Relaxed structures from a DFT study of a neutral Pb atom on Si's site in H-covered Si(001)-2×1

They can include metastable forms, forms that only their symmetry keeps from distorting, and reference structures, such as a clean host or a free molecule. Many lattices were held, and may come from another functional. Learned potentials proposed many of the starting structures, and made any amorphous part.

A slab (48 H, 1 Pb and 223 Si atoms), relaxed in r2SCAN+rVV10 with the first 64 atoms held:
272
Lattice="15.3748 0 0 0 15.3748 0 0 0 32.5" pbc="T T F"
H 1.133 1.922 6
H 2.711 1.922 6
H 4.977 1.922 6
H 6.554 1.922 6
H 8.82 1.922 6
H 10.398 1.922 6
H 12.664 1.922 6
H 14.242 1.922 6
H 1.133 5.766 6
H 2.711 5.766 6
H 4.977 5.766 6
H 6.554 5.766 6
H 8.82 5.766 6
H 10.398 5.766 6
H 12.664 5.766 6
H 14.242 5.766 6
H 1.133 9.609 6
H 2.711 9.609 6
H 4.977 9.609 6
H 6.554 9.609 6
H 8.82 9.609 6
H 10.398 9.609 6
H 12.664 9.609 6
H 14.242 9.609 6
H 1.133 13.453 6
H 2.711 13.453 6
H 4.977 13.453 6
H 6.554 13.453 6
H 8.82 13.453 6
H 10.398 13.453 6
H 12.664 13.453 6
H 14.242 13.453 6
Si 0 1.922 6.968
Si 3.844 1.922 6.968
Si 7.687 1.922 6.968
Si 11.531 1.922 6.968
Si 0 5.766 6.968
Si 3.844 5.766 6.968
Si 7.687 5.766 6.968
Si 11.531 5.766 6.968
Si 0 9.609 6.968
Si 3.844 9.609 6.968
Si 7.687 9.609 6.968
Si 11.531 9.609 6.968
Si 0 13.453 6.968
Si 3.844 13.453 6.968
Si 7.687 13.453 6.968
Si 11.531 13.453 6.968
Si 0 0 8.327
Si 3.844 0 8.327
Si 7.687 0 8.327
Si 11.531 0 8.327
Si 0 3.844 8.327
Si 3.844 3.844 8.327
Si 7.687 3.844 8.327
Si 11.531 3.844 8.327
Si 0 7.687 8.327
Si 3.844 7.687 8.327
Si 7.687 7.687 8.327
Si 11.531 7.687 8.327
Si 0 11.531 8.327
Si 3.844 11.531 8.327
Si 7.687 11.531 8.327
Si 11.531 11.531 8.327
Si 1.922 0 9.68
Si 5.766 0 9.686
Si 9.609 0 9.68
Si 13.453 0 9.686
Si 1.922 3.844 9.68
Si 5.766 3.844 9.686
Si 9.609 3.844 9.679
Si 13.453 3.844 9.686
Si 1.922 7.687 9.679
Si 5.766 7.687 9.686
Si 9.609 7.688 9.68
Si 13.453 7.688 9.686
Si 1.922 11.531 9.68
Si 5.766 11.531 9.686
Si 9.609 11.531 9.68
Si 13.453 11.531 9.686
Si 1.923 1.922 11.034
Si 5.767 1.922 11.045
Si 9.61 1.923 11.034
Si 13.453 1.923 11.045
Si 1.923 5.766 11.034
Si 5.766 5.765 11.045
Si 9.61 5.766 11.033
Si 13.453 5.766 11.045
Si 1.923 9.609 11.034
Si 5.766 9.609 11.045
Si 9.61 9.61 11.034
Si 13.453 9.609 11.045
Si 1.923 13.453 11.034
Si 5.766 13.452 11.045
Si 9.61 13.453 11.034
Si 13.453 13.452 11.045
Si 0.007 1.923 12.396
Si 3.838 1.922 12.397
Si 7.695 1.923 12.397
Si 11.525 1.923 12.397
Si 0.007 5.766 12.396
Si 3.838 5.766 12.397
Si 7.695 5.765 12.397
Si 11.525 5.766 12.397
Si 0.007 9.609 12.395
Si 3.838 9.609 12.397
Si 7.695 9.609 12.397
Si 11.525 9.609 12.397
Si 0.007 13.452 12.396
Si 3.838 13.452 12.397
Si 7.696 13.452 12.397
Si 11.525 13.452 12.397
Si 0.01 0 13.752
Si 3.838 0 13.754
Si 7.7 0 13.754
Si 11.522 0 13.754
Si 0.011 3.845 13.754
Si 3.835 3.844 13.755
Si 7.7 3.844 13.755
Si 11.522 3.845 13.755
Si 0.011 7.687 13.754
Si 3.835 7.688 13.755
Si 7.7 7.687 13.755
Si 11.522 7.688 13.755
Si 0.011 11.529 13.754
Si 3.835 11.531 13.755
Si 7.7 11.53 13.755
Si 11.522 11.531 13.755
Si 1.923 0 15.128
Si 5.77 0 15.092
Si 9.611 0.001 15.134
Si 13.454 0 15.09
Si 1.923 3.845 15.134
Si 5.768 3.845 15.091
Si 9.611 3.845 15.136
Si 13.454 3.846 15.091
Si 1.924 7.688 15.134
Si 5.768 7.688 15.091
Si 9.611 7.688 15.137
Si 13.454 7.688 15.091
Si 1.923 11.53 15.134
Si 5.768 11.53 15.091
Si 9.611 11.531 15.137
Si 13.454 11.529 15.091
Si 5.771 1.924 16.44
Si 13.455 1.924 16.437
Si 5.769 5.766 16.441
Si 13.453 5.768 16.442
Si 5.77 9.609 16.441
Si 13.453 9.608 16.442
Si 5.77 13.452 16.441
Si 13.454 13.452 16.437
Si 1.923 1.92 16.495
Si 9.613 1.923 16.502
Si 1.925 5.767 16.502
Si 9.612 5.767 16.505
Si 1.925 9.609 16.502
Si 9.612 9.609 16.505
Si 1.922 13.455 16.495
Si 9.612 13.454 16.502
Si 3.876 1.92 17.82
Si 7.66 1.926 17.831
Si 11.568 1.925 17.827
Si 15.345 1.921 17.824
Si 3.88 5.767 17.829
Si 7.657 5.767 17.832
Si 11.565 5.769 17.835
Si 15.343 5.767 17.828
Si 3.881 9.608 17.829
Si 7.657 9.609 17.833
Si 11.565 9.607 17.834
Si 15.344 9.609 17.828
Si 3.876 13.455 17.82
Si 7.659 13.45 17.831
Si 11.567 13.451 17.827
Si 15.344 13.455 17.823
Si 3.891 0 19.179
Si 7.642 0.001 19.184
Si 11.586 0.001 19.179
Si 15.329 0 19.183
Si 3.889 3.839 19.177
Si 7.649 3.848 19.193
Si 11.58 3.845 19.189
Si 15.331 3.841 19.181
Si 3.895 7.688 19.192
Si 7.642 7.688 19.194
Si 11.572 7.688 19.201
Si 15.325 7.688 19.187
Si 3.889 11.536 19.177
Si 7.648 11.528 19.194
Si 11.58 11.531 19.188
Si 15.331 11.534 19.181
Si 1.924 0 20.441
Si 9.617 0.001 20.433
Si 1.924 3.842 20.441
Si 1.921 7.688 20.445
Si 1.923 11.533 20.441
Si 9.618 3.855 20.461
Si 9.601 7.689 20.469
Si 9.618 11.521 20.46
Si 5.763 0.001 20.634
Si 13.456 0 20.638
Si 5.76 3.836 20.629
Si 13.46 3.838 20.633
Si 13.453 7.688 20.646
Si 5.76 11.541 20.629
Si 13.459 11.538 20.633
Si 5.771 7.688 20.651
Si 1.925 1.921 21.762
Si 9.617 1.918 21.758
Si 1.92 5.764 21.762
Si 9.607 5.773 21.801
Si 1.92 9.612 21.762
Si 9.607 9.604 21.801
Si 1.924 13.454 21.762
Si 9.617 13.459 21.758
Si 5.764 1.918 22.032
Si 13.458 1.92 22.034
Si 5.749 5.749 22.027
Si 13.459 5.754 22.028
Si 5.749 9.628 22.028
Si 13.458 9.622 22.029
Si 5.764 13.459 22.032
Si 13.457 13.455 22.034
Si 7.804 1.891 23.249
Si 7.804 13.486 23.25
Si 0.115 1.921 23.263
Si 3.732 1.922 23.265
Si 11.424 1.919 23.261
Si 7.767 5.654 23.257
Si 0.113 5.762 23.262
Si 3.725 5.763 23.265
Si 11.442 5.76 23.28
Si 0.112 9.613 23.263
Si 3.725 9.613 23.265
Si 11.441 9.617 23.281
Si 7.766 9.723 23.257
Si 0.115 13.454 23.263
Si 3.732 13.454 23.265
Si 11.423 13.457 23.261
Si 0.721 0 24.482
Si 3.126 0 24.483
Si 8.413 0.002 24.48
Si 10.817 0.001 24.483
Si 0.719 3.842 24.483
Si 3.123 3.842 24.485
Si 8.407 3.778 24.482
Si 10.813 3.833 24.488
Si 0.717 7.688 24.479
Si 3.123 7.688 24.48
Si 0.718 11.534 24.483
Si 3.123 11.534 24.485
Si 10.812 11.544 24.489
Si 8.406 11.6 24.482
Si 11.05 7.688 24.555
Pb 8.377 7.688 24.796
H 0.183 0 25.875
H 3.662 0 25.876
H 7.866 0.001 25.869
H 11.355 0.001 25.875
H 0.18 3.842 25.875
H 3.661 3.844 25.877
H 7.863 3.788 25.872
H 11.343 3.82 25.883
H 0.182 7.687 25.872
H 3.659 7.688 25.874
H 11.755 7.688 25.87
H 0.179 11.534 25.875
H 3.661 11.533 25.877
H 7.862 11.589 25.872
H 11.343 11.557 25.884
H 7.726 7.689 26.443

A slab (48 H, 1 Pb and 223 Si atoms), relaxed in r2SCAN+rVV10 with the first 64 atoms held:
272
Lattice="15.3748 0 0 0 15.3748 0 0 0 32.5" pbc="T T F"
H 1.133 1.922 6
H 2.711 1.922 6
H 4.977 1.922 6
H 6.554 1.922 6
H 8.82 1.922 6
H 10.398 1.922 6
H 12.664 1.922 6
H 14.242 1.922 6
H 1.133 5.766 6
H 2.711 5.766 6
H 4.977 5.766 6
H 6.554 5.766 6
H 8.82 5.766 6
H 10.398 5.766 6
H 12.664 5.766 6
H 14.242 5.766 6
H 1.133 9.609 6
H 2.711 9.609 6
H 4.977 9.609 6
H 6.554 9.609 6
H 8.82 9.609 6
H 10.398 9.609 6
H 12.664 9.609 6
H 14.242 9.609 6
H 1.133 13.453 6
H 2.711 13.453 6
H 4.977 13.453 6
H 6.554 13.453 6
H 8.82 13.453 6
H 10.398 13.453 6
H 12.664 13.453 6
H 14.242 13.453 6
Si 0 1.922 6.968
Si 3.844 1.922 6.968
Si 7.687 1.922 6.968
Si 11.531 1.922 6.968
Si 0 5.766 6.968
Si 3.844 5.766 6.968
Si 7.687 5.766 6.968
Si 11.531 5.766 6.968
Si 0 9.609 6.968
Si 3.844 9.609 6.968
Si 7.687 9.609 6.968
Si 11.531 9.609 6.968
Si 0 13.453 6.968
Si 3.844 13.453 6.968
Si 7.687 13.453 6.968
Si 11.531 13.453 6.968
Si 0 0 8.327
Si 3.844 0 8.327
Si 7.687 0 8.327
Si 11.531 0 8.327
Si 0 3.844 8.327
Si 3.844 3.844 8.327
Si 7.687 3.844 8.327
Si 11.531 3.844 8.327
Si 0 7.687 8.327
Si 3.844 7.687 8.327
Si 7.687 7.687 8.327
Si 11.531 7.687 8.327
Si 0 11.531 8.327
Si 3.844 11.531 8.327
Si 7.687 11.531 8.327
Si 11.531 11.531 8.327
Si 1.922 0.001 9.68
Si 5.766 0 9.686
Si 9.609 0 9.68
Si 13.452 0 9.686
Si 1.922 3.844 9.68
Si 5.766 3.844 9.686
Si 9.609 3.844 9.68
Si 13.453 3.844 9.686
Si 1.922 7.688 9.68
Si 5.766 7.687 9.686
Si 9.609 7.688 9.68
Si 13.453 7.688 9.687
Si 1.922 11.532 9.68
Si 5.766 11.531 9.686
Si 9.609 11.531 9.68
Si 13.452 11.531 9.686
Si 1.923 1.923 11.034
Si 5.767 1.923 11.045
Si 9.61 1.922 11.034
Si 13.453 1.922 11.046
Si 1.923 5.766 11.034
Si 5.767 5.766 11.045
Si 9.61 5.766 11.034
Si 13.453 5.765 11.046
Si 1.923 9.61 11.034
Si 5.767 9.609 11.045
Si 9.61 9.61 11.034
Si 13.453 9.609 11.046
Si 1.924 13.454 11.033
Si 5.766 13.453 11.045
Si 9.609 13.453 11.033
Si 13.451 13.453 11.045
Si 0.008 1.922 12.397
Si 3.839 1.923 12.397
Si 7.695 1.923 12.398
Si 11.524 1.923 12.398
Si 0.008 5.765 12.396
Si 3.838 5.766 12.397
Si 7.695 5.766 12.397
Si 11.524 5.765 12.397
Si 0.009 9.61 12.397
Si 3.839 9.61 12.397
Si 7.695 9.609 12.398
Si 11.524 9.609 12.398
Si 0.007 13.453 12.392
Si 3.839 13.454 12.398
Si 7.695 13.453 12.397
Si 11.522 13.453 12.397
Si 3.837 0.002 13.755
Si 7.699 0.001 13.755
Si 11.519 0 13.755
Si 0.011 3.845 13.755
Si 3.835 3.845 13.755
Si 7.699 3.845 13.756
Si 11.52 3.845 13.756
Si 0.012 7.687 13.754
Si 3.835 7.688 13.755
Si 7.699 7.687 13.756
Si 11.52 7.687 13.756
Si 0.012 11.534 13.751
Si 3.837 11.531 13.755
Si 7.699 11.531 13.756
Si 11.519 11.532 13.755
Si 0.012 15.373 13.752
Si 1.924 -0.001 15.131
Si 5.769 0.002 15.094
Si 9.608 0.002 15.138
Si 13.454 -0.001 15.086
Si 1.923 3.845 15.134
Si 5.767 3.845 15.092
Si 9.609 3.845 15.139
Si 13.454 3.846 15.09
Si 1.923 7.688 15.134
Si 5.767 7.688 15.092
Si 9.609 7.687 15.139
Si 13.454 7.687 15.089
Si 1.924 11.535 15.13
Si 5.769 11.532 15.094
Si 9.608 11.53 15.139
Si 13.454 11.533 15.086
Si 5.769 1.925 16.443
Si 13.452 1.921 16.433
Si 5.768 5.767 16.443
Si 13.452 5.767 16.44
Si 5.769 9.609 16.443
Si 13.452 9.612 16.433
Si 5.773 13.454 16.443
Si 13.458 13.453 16.435
Si 1.919 1.92 16.496
Si 9.608 1.924 16.506
Si 1.923 5.767 16.501
Si 9.61 5.766 16.508
Si 1.919 9.614 16.495
Si 9.608 9.609 16.506
Si 1.934 13.454 16.501
Si 9.61 13.454 16.504
Si 3.872 1.917 17.82
Si 7.655 1.929 17.839
Si 11.568 1.924 17.825
Si 15.339 1.921 17.821
Si 3.878 5.767 17.829
Si 7.654 5.766 17.836
Si 11.565 5.767 17.833
Si 15.342 5.767 17.826
Si 3.872 9.617 17.82
Si 7.655 9.604 17.839
Si 11.568 9.61 17.825
Si 15.339 9.612 17.821
Si 3.889 13.454 17.836
Si 7.659 13.454 17.837
Si 11.569 13.454 17.824
Si 15.351 13.454 17.819
Si 3.904 0.005 19.192
Si 7.647 0.005 19.194
Si 11.587 0.001 19.179
Si 3.879 3.835 19.176
Si 11.575 3.842 19.188
Si 15.318 3.842 19.179
Si 7.642 3.851 19.203
Si 3.878 7.699 19.176
Si 7.642 7.681 19.203
Si 11.575 7.692 19.188
Si 15.317 7.692 19.18
Si 3.903 11.528 19.192
Si 7.647 11.527 19.194
Si 11.587 11.532 19.179
Si 15.339 11.535 19.177
Si 15.34 15.373 19.177
Si 1.931 0.001 20.443
Si 9.623 0.006 20.444
Si 1.909 3.84 20.437
Si 1.909 7.694 20.437
Si 1.93 11.532 20.442
Si 9.623 11.526 20.444
Si 9.616 3.852 20.464
Si 9.615 7.681 20.464
Si 5.746 3.828 20.633
Si 13.449 3.847 20.642
Si 5.746 7.707 20.633
Si 13.449 7.686 20.642
Si 13.466 11.538 20.624
Si 13.467 15.369 20.624
Si 5.777 0.01 20.655
Si 5.777 11.524 20.655
Si 1.849 5.766 21.745
Si 1.93 1.923 21.763
Si 9.632 1.924 21.774
Si 9.64 5.766 21.788
Si 1.929 9.611 21.763
Si 9.633 9.609 21.774
Si 1.932 13.454 21.762
Si 9.625 13.453 21.755
Si 13.473 1.91 22.015
Si 5.583 5.767 21.966
Si 13.433 5.766 22.049
Si 13.472 9.623 22.016
Si 5.774 13.454 22.04
Si 13.467 13.453 22.024
Si 5.782 1.931 22.067
Si 5.782 9.603 22.067
Si 3.628 5.767 23.244
Si 0.117 1.917 23.257
Si 3.733 1.926 23.273
Si 7.838 1.881 23.286
Si 11.459 1.905 23.255
Si 0.077 5.767 23.272
Si 11.418 5.767 23.296
Si 0.117 9.617 23.258
Si 3.733 9.608 23.274
Si 11.458 9.628 23.256
Si 7.838 9.651 23.286
Si 0.121 13.454 23.259
Si 3.738 13.454 23.268
Si 7.816 13.453 23.252
Si 11.437 13.453 23.252
Pb 7.654 5.766 23.553
Si 0.721 -0.001 24.481
Si 3.126 0 24.486
Si 0.694 3.84 24.482
Si 3.096 3.843 24.482
Si 10.916 3.804 24.519
Si 0.694 7.693 24.482
Si 3.096 7.689 24.483
Si 10.916 7.729 24.52
Si 0.722 11.534 24.482
Si 3.126 11.533 24.487
Si 10.836 11.542 24.479
Si 8.433 11.567 24.48
Si 8.433 15.339 24.479
Si 10.837 15.366 24.478
Si 8.541 3.602 24.707
Si 8.541 7.93 24.707
H 0.181 -0.001 25.872
H 3.66 0 25.879
H 0.152 3.829 25.872
H 11.546 3.794 25.873
H 3.645 3.878 25.87
H 0.151 7.703 25.873
H 3.644 7.654 25.87
H 11.546 7.738 25.873
H 0.181 11.535 25.873
H 3.661 11.534 25.88
H 11.378 11.547 25.87
H 7.893 11.559 25.871
H 7.894 15.348 25.87
H 11.378 15.361 25.869
H 8.095 3.434 26.12
H 8.094 8.099 26.12

A slab (48 H, 1 Pb and 223 Si atoms), relaxed in r2SCAN+rVV10 with the first 64 atoms held:
272
Lattice="15.3748 0 0 0 15.3748 0 0 0 32.5" pbc="T T F"
H 1.133 1.922 6
H 2.711 1.922 6
H 4.977 1.922 6
H 6.554 1.922 6
H 8.82 1.922 6
H 10.398 1.922 6
H 12.664 1.922 6
H 14.242 1.922 6
H 1.133 5.766 6
H 2.711 5.766 6
H 4.977 5.766 6
H 6.554 5.766 6
H 8.82 5.766 6
H 10.398 5.766 6
H 12.664 5.766 6
H 14.242 5.766 6
H 1.133 9.609 6
H 2.711 9.609 6
H 4.977 9.609 6
H 6.554 9.609 6
H 8.82 9.609 6
H 10.398 9.609 6
H 12.664 9.609 6
H 14.242 9.609 6
H 1.133 13.453 6
H 2.711 13.453 6
H 4.977 13.453 6
H 6.554 13.453 6
H 8.82 13.453 6
H 10.398 13.453 6
H 12.664 13.453 6
H 14.242 13.453 6
Si 0 1.922 6.968
Si 3.844 1.922 6.968
Si 7.687 1.922 6.968
Si 11.531 1.922 6.968
Si 0 5.766 6.968
Si 3.844 5.766 6.968
Si 7.687 5.766 6.968
Si 11.531 5.766 6.968
Si 0 9.609 6.968
Si 3.844 9.609 6.968
Si 7.687 9.609 6.968
Si 11.531 9.609 6.968
Si 0 13.453 6.968
Si 3.844 13.453 6.968
Si 7.687 13.453 6.968
Si 11.531 13.453 6.968
Si 0 0 8.327
Si 3.844 0 8.327
Si 7.687 0 8.327
Si 11.531 0 8.327
Si 0 3.844 8.327
Si 3.844 3.844 8.327
Si 7.687 3.844 8.327
Si 11.531 3.844 8.327
Si 0 7.687 8.327
Si 3.844 7.687 8.327
Si 7.687 7.687 8.327
Si 11.531 7.687 8.327
Si 0 11.531 8.327
Si 3.844 11.531 8.327
Si 7.687 11.531 8.327
Si 11.531 11.531 8.327
Si 1.922 0 9.68
Si 5.766 0.001 9.685
Si 9.609 0 9.68
Si 13.453 0.002 9.684
Si 1.922 3.844 9.68
Si 5.766 3.844 9.686
Si 9.609 3.844 9.68
Si 13.453 3.844 9.686
Si 1.922 7.687 9.68
Si 5.766 7.687 9.686
Si 9.609 7.688 9.68
Si 13.453 7.687 9.686
Si 1.922 11.531 9.68
Si 5.766 11.531 9.685
Si 9.609 11.531 9.68
Si 13.453 11.529 9.684
Si 1.922 1.922 11.034
Si 5.766 1.923 11.045
Si 9.609 1.922 11.034
Si 13.453 1.923 11.046
Si 1.922 5.765 11.034
Si 5.766 5.766 11.045
Si 9.609 5.766 11.034
Si 13.453 5.766 11.045
Si 1.922 9.609 11.034
Si 5.766 9.609 11.044
Si 9.609 9.609 11.034
Si 13.453 9.609 11.045
Si 1.922 13.453 11.034
Si 5.766 13.453 11.043
Si 9.609 13.453 11.034
Si 13.453 13.453 11.038
Si 0.007 1.922 12.397
Si 3.838 1.922 12.396
Si 7.694 1.922 12.397
Si 11.524 1.923 12.397
Si 0.007 5.765 12.396
Si 3.838 5.766 12.397
Si 7.694 5.765 12.397
Si 11.525 5.766 12.396
Si 0.007 9.609 12.397
Si 3.838 9.61 12.396
Si 7.693 9.609 12.397
Si 11.524 9.609 12.397
Si 0.003 13.453 12.391
Si 3.839 13.453 12.395
Si 7.693 13.453 12.395
Si 11.528 13.453 12.391
Si 3.835 0 13.753
Si 7.696 -0.001 13.753
Si 0.011 3.845 13.755
Si 3.834 3.844 13.755
Si 7.698 3.844 13.755
Si 11.52 3.845 13.755
Si 0.011 7.686 13.755
Si 3.834 7.688 13.754
Si 7.697 7.687 13.755
Si 11.52 7.687 13.756
Si 0.007 11.534 13.75
Si 3.835 11.532 13.753
Si 7.696 11.531 13.753
Si 11.524 11.534 13.751
Si 0.007 15.371 13.75
Si 11.524 15.372 13.75
Si 5.765 0 15.093
Si 13.453 0.002 15.092
Si 1.923 3.845 15.135
Si 5.766 3.843 15.092
Si 9.608 3.844 15.135
Si 13.453 3.845 15.091
Si 1.923 7.687 15.134
Si 5.765 7.688 15.092
Si 9.608 7.687 15.135
Si 13.453 7.687 15.092
Si 1.919 11.538 15.125
Si 5.765 11.532 15.093
Si 9.612 11.537 15.125
Si 13.453 11.531 15.092
Si 1.919 15.369 15.125
Si 9.612 15.369 15.126
Si 5.765 1.922 16.442
Si 13.453 1.925 16.443
Si 5.765 5.766 16.442
Si 13.452 5.766 16.442
Si 5.765 9.609 16.442
Si 13.453 9.608 16.443
Si 5.765 13.453 16.445
Si 13.453 13.453 16.439
Si 1.915 1.913 16.488
Si 9.617 1.913 16.488
Si 1.926 5.766 16.505
Si 9.605 5.766 16.506
Si 1.914 9.619 16.487
Si 9.616 9.619 16.488
Si 1.927 13.453 16.5
Si 9.603 13.453 16.5
Si 3.861 1.91 17.814
Si 7.669 1.91 17.814
Si 11.561 1.923 17.828
Si 15.345 1.924 17.828
Si 3.881 5.765 17.836
Si 7.648 5.766 17.837
Si 11.561 5.765 17.829
Si 15.344 5.766 17.829
Si 3.861 9.621 17.814
Si 7.669 9.621 17.814
Si 11.56 9.607 17.828
Si 15.345 9.608 17.828
Si 3.879 13.453 17.838
Si 7.651 13.453 17.838
Si 11.558 13.453 17.82
Si 15.347 13.453 17.821
Si 3.894 0.003 19.196
Si 7.637 0.003 19.196
Si 3.87 3.823 19.171
Si 7.659 3.823 19.172
Si 11.571 3.846 19.19
Si 15.334 3.847 19.19
Si 3.87 7.708 19.171
Si 7.659 7.708 19.172
Si 11.571 7.685 19.19
Si 15.334 7.685 19.19
Si 3.894 11.528 19.196
Si 7.637 11.528 19.195
Si 11.573 11.534 19.178
Si 15.333 11.534 19.179
Si 11.572 15.372 19.179
Si 15.333 15.372 19.179
Si 1.922 0.002 20.449
Si 9.609 0.002 20.449
Si 1.922 11.529 20.449
Si 9.609 11.529 20.449
Si 1.921 3.85 20.468
Si 9.609 3.85 20.467
Si 1.921 7.681 20.468
Si 9.608 7.68 20.468
Si 5.765 3.698 20.56
Si 13.452 3.843 20.633
Si 13.452 7.688 20.632
Si 5.764 7.834 20.559
Si 13.453 11.542 20.618
Si 13.453 15.364 20.618
Si 5.766 11.543 20.664
Si 5.766 15.363 20.664
Si 1.913 1.922 21.774
Si 9.617 1.923 21.774
Si 1.885 5.765 21.811
Si 9.645 5.765 21.812
Si 1.913 9.609 21.774
Si 9.617 9.609 21.774
Si 1.922 13.452 21.765
Si 9.61 13.452 21.765
Si 13.452 1.904 22.003
Si 13.452 5.765 22.026
Si 13.452 9.627 22.003
Si 13.453 13.453 22.024
Si 5.765 1.895 22.07
Si 5.764 9.637 22.07
Si 5.765 13.453 22.051
Pb 5.765 5.766 22.152
Si 11.445 9.626 23.25
Si 0.085 1.905 23.25
Si 3.707 1.934 23.291
Si 7.823 1.935 23.291
Si 11.445 1.905 23.25
Si 0.065 5.765 23.285
Si 11.465 5.765 23.285
Si 0.085 9.626 23.25
Si 3.706 9.597 23.291
Si 7.823 9.597 23.29
Si 0.106 13.453 23.257
Si 3.725 13.453 23.271
Si 7.805 13.452 23.271
Si 11.424 13.453 23.257
Si 3.532 5.765 23.47
Si 7.998 5.766 23.47
Si 0.606 3.815 24.506
Si 10.924 3.816 24.506
Si 0.605 7.715 24.506
Si 10.924 7.715 24.506
Si 0.702 11.535 24.481
Si 3.108 11.534 24.489
Si 8.421 11.533 24.489
Si 10.827 11.535 24.481
Si 0.702 15.37 24.481
Si 3.108 15.372 24.489
Si 8.422 15.372 24.488
Si 10.827 15.37 24.48
Si 3 3.787 24.588
Si 8.53 3.788 24.588
Si 3 7.743 24.588
Si 8.53 7.744 24.587
H 0.006 3.797 25.872
H 11.524 3.797 25.873
H 0.005 7.734 25.872
H 11.524 7.734 25.872
H 0.158 11.535 25.871
H 3.635 11.537 25.886
H 7.894 11.536 25.885
H 11.371 11.535 25.871
H 0.158 15.37 25.871
H 3.635 15.369 25.885
H 7.894 15.369 25.885
H 11.371 15.37 25.87
H 3.515 3.743 25.987
H 8.015 3.743 25.988
H 3.515 7.788 25.987
H 8.015 7.789 25.987
